Relaxed structures: I-42d ZnSnP2(110) on Fm-3m NaCl(110)

1 cell of ZnSnP2(110) on 2 of NaCl(110), with [1-1-1] along [1-1-2]; the film is strained by −1.4% and −1.6% in the plane and +1.0% along its normal. The learned potential PET-MAD placed the film on the substrate, for up to three pairs of terminations. DFT then relaxed up to 6 Å on each side of the interface, with the rest of the substrate held and the rest of the film rigid, and the same atoms of each slab alone.

The interface (20 Cl, 20 Na, 24 P, 12 Sn and 12 Zn atoms), relaxed in r2SCAN+rVV10:
88
Lattice="3.9255 5.5514 0 -3.9255 5.5514 0 0 0 56" pbc="T T F"
Cl -1.958 5.551 6.855
Cl 1.968 5.551 6.855
Na 1.958 2.779 7.055
Na 1.958 8.33 7.055
Na -3.919 5.554 8.773
Na 0.006 5.554 8.773
Cl -0.001 2.776 8.868
Cl -0.001 8.328 8.868
Na 1.959 2.776 10.842
Cl -1.962 5.551 10.794
Cl 1.964 5.551 10.794
Na 1.959 8.328 10.842
Na 0 0 12.776
Cl 0 2.776 12.776
Na 0 5.551 12.776
Cl 0 8.327 12.776
Na -1.963 2.776 14.739
Na 1.963 2.776 14.739
Cl -1.963 5.551 14.739
Cl 1.963 5.551 14.739
Na 0 0 16.701
Cl 0 2.776 16.701
Na 0 5.551 16.701
Cl 0 8.327 16.701
Na -1.963 2.776 18.664
Na 1.963 2.776 18.664
Cl -1.963 5.551 18.664
Cl 1.963 5.551 18.664
Cl 0.001 2.77 20.635
Na 0.002 5.548 20.605
Na 3.92 5.548 20.609
Cl -0.002 8.326 20.667
Cl -1.956 5.545 22.54
Na -1.942 2.761 22.626
Na 1.943 2.762 22.644
Cl 1.949 5.543 22.571
Na 0.02 0.033 24.449
Na -0.035 5.405 24.499
Cl -0.013 2.772 24.567
Cl 0.018 8.423 24.639
P -2.03 5.975 26.675
P 1.999 6.079 26.673
Zn 0.051 1.798 27.029
Sn -0.089 7.385 27.074
P -0.116 3.389 28.722
Zn -1.95 4.868 28.73
Sn 1.939 4.793 28.808
P 0.109 9 28.936
P -1.885 6.162 30.72
Sn -0.013 2.025 30.824
Zn -0.012 7.572 30.835
P 1.858 6.162 30.912
P -0.1 8.949 32.743
Sn -1.973 4.808 32.832
Zn 1.952 4.805 32.832
P 0.079 3.398 32.92
Zn -0.01 2.028 34.843
P 2.04 6.175 34.755
Sn -0.012 7.584 34.843
P -2.063 6.172 34.932
P -0.1 3.397 36.766
Zn -1.973 4.805 36.855
Sn 1.952 4.808 36.854
P 0.079 8.95 36.943
P -1.885 6.175 38.777
Sn -0.012 2.032 38.865
Zn -0.01 7.58 38.866
P 1.863 6.172 38.955
P -0.1 8.949 40.788
Sn -1.973 4.808 40.877
Zn 1.952 4.805 40.877
P 0.079 3.398 40.966
P 2.04 6.175 42.8
Zn -0.01 2.028 42.889
Sn -0.012 7.584 42.888
P -2.063 6.172 42.977
P -0.098 3.377 44.806
Zn -1.97 4.789 44.878
Sn 1.947 4.804 44.887
P 0.071 8.931 45.014
P -1.85 6.186 46.802
Sn 0.003 2.005 46.928
P 1.848 6.179 46.98
Zn -0.007 7.649 47.055
Sn -2.06 4.425 48.539
Zn 2.004 4.434 48.509
P 0.045 3.256 49.113
P -0.1 8.754 49.18

The strained slab of I-42d ZnSnP2(110) alone (24 P, 12 Sn and 12 Zn atoms), relaxed in r2SCAN+rVV10:
48
Lattice="3.9255 5.5514 0 -3.9255 5.5514 0 0 0 35.84" pbc="T T F"
P -2.077 5.953 6.588
P 2.014 6.003 6.665
Sn -0.102 7.162 7.247
Zn 0.032 1.62 7.294
Zn -1.96 4.863 8.73
P -0.121 3.377 8.797
Sn 1.961 4.756 8.846
P 0.123 8.945 8.968
P -1.894 6.141 10.764
Sn -0.024 2.007 10.896
Zn -0.007 7.547 10.902
P 1.859 6.128 10.964
P -0.102 8.93 12.804
Sn -1.976 4.789 12.892
Zn 1.95 4.787 12.893
P 0.076 3.38 12.981
P 2.038 6.157 14.815
Zn -0.012 2.01 14.904
Sn -0.014 7.565 14.903
P -2.065 6.153 14.993
P -0.102 3.378 16.826
Zn -1.976 4.787 16.915
Sn 1.95 4.789 16.915
P 0.076 8.931 17.003
P -1.888 6.157 18.838
Sn -0.014 2.014 18.926
Zn -0.012 7.561 18.927
P 1.86 6.153 19.015
P -0.102 8.93 20.849
Sn -1.976 4.789 20.938
Zn 1.95 4.787 20.938
P 0.076 3.38 21.026
Zn -0.012 2.01 22.95
P 2.038 6.157 22.861
Sn -0.014 7.565 22.949
P -2.065 6.153 23.038
P -0.1 3.359 24.867
Zn -1.973 4.77 24.939
Sn 1.944 4.785 24.947
P 0.069 8.912 25.074
P -1.852 6.167 26.862
Sn 0 1.987 26.989
P 1.845 6.16 27.041
Zn -0.01 7.63 27.116
Sn -2.062 4.407 28.6
Zn 2.002 4.415 28.569
P 0.042 3.237 29.174
P -0.102 8.735 29.241
